Relaxed crystal structures

UCuSn (P63/mmc), relaxed in PBE:
{"group": "P6_3/mmc", "cell": {"a": 4.914, "c": 5.8}, "sites": [["U", "2a", 0, 0, 0], ["Cu", "2c", "1/3", "2/3", 0.25], ["Sn", "2d", "1/3", "2/3", 0.75]]}

ThUCu2Ga6 (P4mm), relaxed in PBE:
{"group": "P4mm", "cell": {"a": 4.242, "c": 10.294}, "sites": [["U", "1a", 0, 0, 0], ["Th", "1b", 0.5, 0.5, 0.5025], ["Cu", "1a", 0, 0, 0.6334], ["Ga", "1a", 0, 0, 0.4028], ["Cu", "1b", 0.5, 0.5, 0.1338], ["Ga", "1b", 0.5, 0.5, 0.9072], ["Ga", "2c", 0, 0.5, 0.2482], ["Ga", "2c", 0, 0.5, 0.7536]]}
